Relaxed structures from a DFT study of these cases:
- bulk tetragonal (P4mm) PbTiO3; at -3% biaxial strain in its (001) plane
- bulk fcc Pt; stress-free
- a shorted capacitor of tetragonal (P4mm) PbTiO3 (001) between Pt(001) electrodes; 17 cation planes thick, ending in PbO, at -3% biaxial strain, fcc Pt strained to fit the film, abrupt single-domain model

They can include metastable forms, forms that only their symmetry keeps from distorting, and reference structures, such as a clean host or a free molecule. Many lattices were held, and may come from another functional. Learned potentials proposed many of the starting structures, and made any amorphous part.

A periodic stack of film and electrode (25 O, 9 Pb, 10 Pt and 8 Ti atoms), relaxed in r2SCAN+rVV10 with its third lattice vector free:
52
Lattice="3.7622 0 0 0 3.7622 0 0 0 50.1303" pbc="T T T"
Pb 0 0 0.03
O 1.881 0 1.676
O 0 1.881 1.676
Ti 1.881 1.881 2.148
O 1.881 1.881 3.909
Pb 0 0 4.57
O 1.881 0 6.199
O 0 1.881 6.199
Ti 1.881 1.881 6.676
O 1.881 1.881 8.436
Pb 0 0 9.101
O 1.881 0 10.73
O 0 1.881 10.73
Ti 1.881 1.881 11.207
O 1.881 1.881 12.967
Pb 0 0 13.631
O 1.881 0 15.259
O 0 1.881 15.259
Ti 1.881 1.881 15.736
O 1.881 1.881 17.496
Pb 0 0 18.16
O 1.881 0 19.789
O 0 1.881 19.789
Ti 1.881 1.881 20.266
O 1.881 1.881 22.026
Pb 0 0 22.691
O 1.881 0 24.32
O 0 1.881 24.32
Ti 1.881 1.881 24.798
O 1.881 1.881 26.558
Pb 0 0 27.226
O 1.881 0 28.857
O 0 1.881 28.857
Ti 1.881 1.881 29.336
O 1.881 1.881 31.096
Pb 0 0 31.773
O 1.881 0 33.402
O 0 1.881 33.402
Ti 1.881 1.881 33.892
O 1.881 1.881 35.669
Pb 0 0 36.336
Pt 0 0 38.968
Pt 1.881 1.881 39.144
Pt 1.881 0 41.141
Pt 0 1.881 41.141
Pt 1.881 1.881 43.171
Pt 0 0 43.324
Pt 1.881 0 45.351
Pt 0 1.881 45.351
Pt 0 0 47.312
Pt 1.881 1.881 47.646
O 1.881 1.881 49.607
